Relaxed surfaces of TaRu6Ga5 (Cmmm)

Miller indices refer to the conventional cell with roughly a = 4.3 Å, b = 12.9 Å, c = 6.1 Å. A slab's termination, or an adsorbate's site, needn't be the most stable one. Unless it was free, the lattice is the bulk crystal's, which may come from another functional.

A (010) slab (10 Ga, 12 Ru and 2 Ta atoms), relaxed in RPBE:
24
Lattice="4.3491 0 0 0 6.1453 0 0 0 25.7989" pbc="T T F"
Ga 2.175 0 7.444
Ga 2.175 3.073 7.421
Ru 0 1.556 7.54
Ru 0 4.589 7.54
Ta 0 0 9.634
Ru 2.175 1.576 9.669
Ga 0 3.073 9.669
Ru 2.175 4.569 9.669
Ga 2.175 0 11.768
Ga 2.175 3.073 11.797
Ru 0 1.542 11.868
Ru 0 4.603 11.868
Ru 2.175 1.542 13.931
Ru 2.175 4.603 13.931
Ga 0 0 14.031
Ga 0 3.073 14.002
Ru 0 1.576 16.13
Ga 2.175 3.073 16.13
Ru 0 4.569 16.13
Ta 2.175 0 16.165
Ru 2.175 1.556 18.259
Ru 2.175 4.589 18.259
Ga 0 0 18.355
Ga 0 3.073 18.378

A (010) slab with H added as an adsorbate (20 Ga, 1 H, 24 Ru and 4 Ta atoms), relaxed in RPBE with the first 32 atoms held:
49
Lattice="4.3491 6.1453 0 -4.3491 6.1453 0 0 0 25.7989" pbc="T T F"
Ga -2.175 3.073 6.171
Ga 2.175 3.073 6.171
Ga -2.175 6.145 6.194
Ga 2.175 6.145 6.194
Ru 0 1.556 6.29
Ru 0 4.589 6.29
Ru 0 7.702 6.29
Ru 0 10.734 6.29
Ta 0 0 8.384
Ga 0 3.073 8.419
Ru -2.175 4.569 8.419
Ru 2.175 4.569 8.419
Ta 0 6.145 8.384
Ru -2.175 7.721 8.419
Ru 2.175 7.721 8.419
Ga 0 9.218 8.419
Ga -2.175 3.073 10.547
Ga 2.175 3.073 10.547
Ga -2.175 6.145 10.518
Ga 2.175 6.145 10.518
Ru 0 1.542 10.618
Ru 0 4.603 10.618
Ru 0 7.688 10.618
Ru 0 10.748 10.618
Ru -2.175 4.603 12.681
Ru 2.175 4.603 12.681
Ru -2.175 7.688 12.681
Ru 2.175 7.688 12.681
Ga 0 0 12.781
Ga 0 3.073 12.752
Ga 0 6.145 12.781
Ga 0 9.218 12.752
Ru -0.001 1.578 14.882
Ga 2.175 3.084 14.871
Ru 0.001 4.567 14.882
Ta -2.175 6.145 14.896
Ta 2.175 6.145 14.914
Ru 0.001 7.723 14.882
Ga 2.175 9.206 14.871
Ru -0.001 10.713 14.882
Ru -2.175 4.536 17.001
Ru -2.175 7.754 17.001
Ga 0 3.073 17.147
Ru 2.175 4.655 17.069
Ga -4.278 6.145 17.055
Ga -0.071 6.145 17.055
Ru 2.175 7.636 17.069
Ga 0 9.218 17.147
H 2.175 6.145 18.096

A (010) slab with S added as an adsorbate (20 Ga, 24 Ru, 1 S and 4 Ta atoms), relaxed in RPBE with the first 32 atoms held:
49
Lattice="4.3491 6.1453 0 -4.3491 6.1453 0 0 0 25.7989" pbc="T T F"
Ga -2.175 3.073 6.171
Ga 2.175 3.073 6.171
Ga -2.175 6.145 6.194
Ga 2.175 6.145 6.194
Ru 0 1.556 6.29
Ru 0 4.589 6.29
Ru 0 7.702 6.29
Ru 0 10.734 6.29
Ta 0 0 8.384
Ga 0 3.073 8.419
Ru -2.175 4.569 8.419
Ru 2.175 4.569 8.419
Ta 0 6.145 8.384
Ru -2.175 7.721 8.419
Ru 2.175 7.721 8.419
Ga 0 9.218 8.419
Ga -2.175 3.073 10.547
Ga 2.175 3.073 10.547
Ga -2.175 6.145 10.518
Ga 2.175 6.145 10.518
Ru 0 1.542 10.618
Ru 0 4.603 10.618
Ru 0 7.688 10.618
Ru 0 10.748 10.618
Ru -2.175 4.603 12.681
Ru 2.175 4.603 12.681
Ru -2.175 7.688 12.681
Ru 2.175 7.688 12.681
Ga 0 0 12.781
Ga 0 3.073 12.752
Ga 0 6.145 12.781
Ga 0 9.218 12.752
Ga 2.163 3.071 14.841
Ga 2.163 9.219 14.841
Ru -0.027 1.561 14.938
Ru 0.007 4.562 14.865
Ta -2.153 6.145 14.886
Ta 2.16 6.145 14.895
Ru 0.007 7.729 14.865
Ru -0.027 10.73 14.938
Ru -2.092 4.506 16.987
Ru -2.092 7.784 16.987
Ru 2.122 4.605 17.087
Ga -4.094 6.145 17.084
Ga -0.061 6.145 17.061
Ru 2.122 7.685 17.087
Ga 0.035 3.057 17.158
Ga 0.035 9.234 17.158
S 2.852 6.145 18.668
